Relaxed structures from a DFT study of MoOBr3 adsorbed on Si-terminated tetragonal MoSi2(112)

They can include metastable forms and reference structures, such as a clean host or a free molecule. Learned potentials proposed many of the starting structures, and made any amorphous part.

A slab (Br3Mo25OSi60), relaxed in rev-vdW-DF2 with the first 48 atoms held:
89
Lattice="12.8556 0 0 -3.222 9.6417 0 0 0 25" pbc="T T F"
Si 3.178 3.18 6
Si 9.606 3.18 6
Si -0.039 6.394 6
Si 6.389 6.394 6
Si 3.172 9.608 6
Si 9.6 9.608 6
Si 5.609 2.397 6.673
Si 12.036 2.397 6.673
Si 2.392 5.611 6.673
Si 8.82 5.611 6.673
Si -0.825 8.825 6.673
Si 5.603 8.825 6.673
Mo 1.581 1.583 7.321
Mo 8.009 1.583 7.321
Mo 4.793 4.797 7.321
Mo 11.22 4.797 7.321
Mo 1.576 8.011 7.321
Mo 8.004 8.011 7.321
Si 3.982 0.769 7.968
Si 10.41 0.769 7.968
Si 0.765 3.983 7.968
Si 7.193 3.983 7.968
Si 3.977 7.197 7.968
Si 10.404 7.197 7.968
Si 3.196 3.199 8.641
Si 9.624 3.199 8.641
Si -0.02 6.413 8.641
Si 6.407 6.413 8.641
Si 3.191 9.627 8.641
Si 9.619 9.627 8.641
Mo 5.597 2.385 9.289
Mo 12.024 2.385 9.289
Mo 2.38 5.599 9.289
Mo 8.808 5.599 9.289
Mo -0.836 8.813 9.289
Mo 5.591 8.813 9.289
Si 1.57 1.571 9.937
Si 7.997 1.571 9.937
Si 4.781 4.785 9.937
Si 11.209 4.785 9.937
Si 1.564 7.999 9.937
Si 7.992 7.999 9.937
Si 4 0.787 10.609
Si 10.428 0.787 10.609
Si 0.784 4.001 10.609
Si 7.212 4.001 10.609
Si 3.995 7.215 10.609
Si 10.423 7.215 10.609
Mo 3.174 9.607 11.229
Mo 3.195 3.185 11.267
Mo 9.617 3.163 11.287
Mo -0.031 6.405 11.258
Mo 6.403 6.417 11.279
Mo 9.602 9.624 11.272
Si 5.613 2.377 11.842
Si 2.383 5.612 11.846
Si -0.822 8.843 11.844
Si 5.565 8.844 11.84
Si 12.034 2.394 11.861
Si 8.82 5.62 11.853
Si 7.988 1.541 12.582
Si 4.803 4.757 12.714
Si 11.242 4.797 12.703
Si 1.606 8.011 12.716
Si 8.022 8.008 12.709
Si 1.588 1.571 12.757
Mo 4.03 0.812 13.19
Mo 10.426 0.847 13.246
Mo 0.8 4.027 13.173
Mo 7.276 3.97 13.157
Mo 4.009 7.222 13.156
Mo -2.404 7.259 13.164
Si 3.2 3.166 13.86
Si 6.464 6.216 13.88
Si 0.003 6.357 13.86
Si -3.207 9.605 13.873
Si 9.649 3.216 13.979
Si 3.2 9.534 14.07
Si 5.895 8.436 14.242
Si 2.603 5.541 14.325
Si 9.125 5.537 14.326
Si -0.539 8.707 14.315
Si 5.728 2.33 14.38
Si -0.644 2.369 14.363
O 9.515 0.142 15.125
Mo 8.049 1.642 15.103
Br 6.157 3.105 16.585
Br 3.523 9.361 16.629
Br 9.767 2.761 16.791

A slab (Br3Mo25OSi60), relaxed in rev-vdW-DF2 with the first 48 atoms held:
89
Lattice="12.8556 0 0 -3.222 9.6417 0 0 0 25" pbc="T T F"
Si 3.178 3.18 6
Si 9.606 3.18 6
Si -0.039 6.394 6
Si 6.389 6.394 6
Si 3.172 9.608 6
Si 9.6 9.608 6
Si 5.609 2.397 6.673
Si 12.036 2.397 6.673
Si 2.392 5.611 6.673
Si 8.82 5.611 6.673
Si -0.825 8.825 6.673
Si 5.603 8.825 6.673
Mo 1.581 1.583 7.321
Mo 8.009 1.583 7.321
Mo 4.793 4.797 7.321
Mo 11.22 4.797 7.321
Mo 1.576 8.011 7.321
Mo 8.004 8.011 7.321
Si 3.982 0.769 7.968
Si 10.41 0.769 7.968
Si 0.765 3.983 7.968
Si 7.193 3.983 7.968
Si 3.977 7.197 7.968
Si 10.404 7.197 7.968
Si 3.196 3.199 8.641
Si 9.624 3.199 8.641
Si -0.02 6.413 8.641
Si 6.407 6.413 8.641
Si 3.191 9.627 8.641
Si 9.619 9.627 8.641
Mo 5.597 2.385 9.289
Mo 12.024 2.385 9.289
Mo 2.38 5.599 9.289
Mo 8.808 5.599 9.289
Mo -0.836 8.813 9.289
Mo 5.591 8.813 9.289
Si 1.57 1.571 9.937
Si 7.997 1.571 9.937
Si 4.781 4.785 9.937
Si 11.209 4.785 9.937
Si 1.564 7.999 9.937
Si 7.992 7.999 9.937
Si 4 0.787 10.609
Si 10.428 0.787 10.609
Si 0.784 4.001 10.609
Si 7.212 4.001 10.609
Si 3.995 7.215 10.609
Si 10.423 7.215 10.609
Mo 3.184 3.206 11.273
Mo 9.617 3.19 11.26
Mo -0.025 6.412 11.267
Mo 6.407 6.398 11.257
Mo 3.177 9.615 11.267
Mo 9.614 9.624 11.294
Si 5.616 2.394 11.842
Si 12.02 2.413 11.849
Si 8.834 5.615 11.839
Si 5.619 8.798 11.847
Si 2.41 5.606 11.859
Si -0.84 8.822 11.878
Si 1.596 8.04 12.573
Si 1.588 1.597 12.671
Si 8.011 1.604 12.713
Si 4.794 4.803 12.714
Si 7.993 8.007 12.74
Si 11.182 4.783 12.759
Mo 3.99 0.801 13.162
Mo 10.454 0.801 13.19
Mo 0.804 3.994 13.175
Mo 7.23 4.019 13.169
Mo 4.005 7.219 13.168
Mo 10.416 7.226 13.151
Si 0.187 6.289 13.755
Si 3.162 3.185 13.872
Si 9.605 3.212 13.87
Si 6.331 6.433 13.875
Si 3.086 9.622 13.928
Si 9.629 9.603 13.895
Si -0.728 2.397 14.33
Si 5.55 2.562 14.305
Si 8.697 5.83 14.309
Si 5.427 9.114 14.318
Si 2.465 5.693 14.491
Si -0.853 9.181 14.57
O -0.662 7.384 14.786
Mo 1.569 8.04 15.12
Br 3.472 8.877 16.708
Br 1.893 5.811 16.794
Br -0.312 9.38 16.875

A slab (Br3Mo25OSi60), relaxed in rev-vdW-DF2 with the first 48 atoms held:
89
Lattice="12.8556 0 0 -3.222 9.6417 0 0 0 25" pbc="T T F"
Si 3.178 3.18 6
Si 9.606 3.18 6
Si -0.039 6.394 6
Si 6.389 6.394 6
Si 3.172 9.608 6
Si 9.6 9.608 6
Si 5.609 2.397 6.673
Si 12.036 2.397 6.673
Si 2.392 5.611 6.673
Si 8.82 5.611 6.673
Si -0.825 8.825 6.673
Si 5.603 8.825 6.673
Mo 1.581 1.583 7.321
Mo 8.009 1.583 7.321
Mo 4.793 4.797 7.321
Mo 11.22 4.797 7.321
Mo 1.576 8.011 7.321
Mo 8.004 8.011 7.321
Si 3.982 0.769 7.968
Si 10.41 0.769 7.968
Si 0.765 3.983 7.968
Si 7.193 3.983 7.968
Si 3.977 7.197 7.968
Si 10.404 7.197 7.968
Si 3.196 3.199 8.641
Si 9.624 3.199 8.641
Si -0.02 6.413 8.641
Si 6.407 6.413 8.641
Si 3.191 9.627 8.641
Si 9.619 9.627 8.641
Mo 5.597 2.385 9.289
Mo 12.024 2.385 9.289
Mo 2.38 5.599 9.289
Mo 8.808 5.599 9.289
Mo -0.836 8.813 9.289
Mo 5.591 8.813 9.289
Si 1.57 1.571 9.937
Si 7.997 1.571 9.937
Si 4.781 4.785 9.937
Si 11.209 4.785 9.937
Si 1.564 7.999 9.937
Si 7.992 7.999 9.937
Si 4 0.787 10.609
Si 10.428 0.787 10.609
Si 0.784 4.001 10.609
Si 7.212 4.001 10.609
Si 3.995 7.215 10.609
Si 10.423 7.215 10.609
Mo 3.195 3.187 11.271
Mo 9.61 3.188 11.277
Mo -0.025 6.402 11.257
Mo 6.409 6.422 11.272
Mo 3.177 9.626 11.261
Mo 9.61 9.624 11.256
Si 5.598 2.402 11.847
Si 2.402 5.603 11.842
Si -0.822 8.826 11.844
Si 12.049 2.391 11.854
Si 8.822 5.606 11.861
Si 5.587 8.835 11.869
Si 7.991 1.583 12.588
Si 11.225 4.827 12.733
Si 1.566 8.003 12.706
Si 8.015 8.014 12.715
Si 1.569 1.583 12.753
Si 4.787 4.787 12.769
Mo 4.016 7.213 13.137
Mo 10.431 7.235 13.149
Mo 4.01 0.789 13.174
Mo 10.429 0.802 13.191
Mo 0.809 4.024 13.167
Mo 7.228 4.004 13.163
Si 6.352 0.016 13.937
Si 3.181 3.194 13.863
Si 9.651 3.246 13.881
Si -0.066 6.41 13.865
Si 6.379 6.378 13.864
Si 9.574 9.635 13.859
Si -0.853 2.573 14.337
Si 2.352 5.791 14.313
Si -0.837 8.91 14.312
Si 5.603 2.439 14.411
Si 5.688 8.838 14.39
Si 8.739 5.813 14.468
Mo 7.988 1.918 15.078
O 4.319 9.488 15.308
Br 8.825 5.948 16.733
Br 5.879 2.513 16.77
Br 9.571 2.068 17.024

A slab (Br3Mo25OSi60), relaxed in rev-vdW-DF2 with the first 48 atoms held:
89
Lattice="12.8556 0 0 -3.222 9.6417 0 0 0 25" pbc="T T F"
Si 3.178 3.18 6
Si 9.606 3.18 6
Si -0.039 6.394 6
Si 6.389 6.394 6
Si 3.172 9.608 6
Si 9.6 9.608 6
Si 5.609 2.397 6.673
Si 12.036 2.397 6.673
Si 2.392 5.611 6.673
Si 8.82 5.611 6.673
Si -0.825 8.825 6.673
Si 5.603 8.825 6.673
Mo 1.581 1.583 7.321
Mo 8.009 1.583 7.321
Mo 4.793 4.797 7.321
Mo 11.22 4.797 7.321
Mo 1.576 8.011 7.321
Mo 8.004 8.011 7.321
Si 3.982 0.769 7.968
Si 10.41 0.769 7.968
Si 0.765 3.983 7.968
Si 7.193 3.983 7.968
Si 3.977 7.197 7.968
Si 10.404 7.197 7.968
Si 3.196 3.199 8.641
Si 9.624 3.199 8.641
Si -0.02 6.413 8.641
Si 6.407 6.413 8.641
Si 3.191 9.627 8.641
Si 9.619 9.627 8.641
Mo 5.597 2.385 9.289
Mo 12.024 2.385 9.289
Mo 2.38 5.599 9.289
Mo 8.808 5.599 9.289
Mo -0.836 8.813 9.289
Mo 5.591 8.813 9.289
Si 1.57 1.571 9.937
Si 7.997 1.571 9.937
Si 4.781 4.785 9.937
Si 11.209 4.785 9.937
Si 1.564 7.999 9.937
Si 7.992 7.999 9.937
Si 4 0.787 10.609
Si 10.428 0.787 10.609
Si 0.784 4.001 10.609
Si 7.212 4.001 10.609
Si 3.995 7.215 10.609
Si 10.423 7.215 10.609
Mo 3.193 3.175 11.276
Mo 9.616 3.171 11.255
Mo -0.031 6.401 11.257
Mo 6.411 6.435 11.279
Mo 3.19 9.626 11.281
Mo 9.605 9.621 11.276
Si 12.029 2.401 11.844
Si 2.391 5.597 11.838
Si 8.82 5.618 11.849
Si 5.61 2.397 11.85
Si -0.833 8.827 11.852
Si 5.587 8.835 11.868
Si 7.997 1.609 12.633
Si 1.612 1.577 12.713
Si 4.804 4.777 12.727
Si 11.24 4.812 12.714
Si 1.57 7.962 12.692
Si 8.019 8.008 12.739
Mo 7.235 4.016 13.129
Mo 3.994 7.182 13.118
Mo 4.031 0.783 13.188
Mo 0.816 4.03 13.164
Mo -2.412 7.226 13.179
Mo 10.429 0.782 13.274
Si 9.696 3.215 13.824
Si 3.223 3.175 13.871
Si -0.019 6.345 13.878
Si 6.42 6.335 13.889
Si 3.13 9.536 13.934
Si 9.646 9.576 13.858
Si -0.58 2.335 14.31
Si 2.513 5.609 14.321
Si -0.581 8.699 14.324
Si 5.685 2.388 14.409
Si 8.961 5.532 14.4
Si 5.671 8.678 14.354
Mo 8.046 1.963 15.161
O 4.37 9.536 15.233
Br 10.21 0.881 16.268
Br 8.701 4.311 16.577
Br 5.835 2.253 16.816
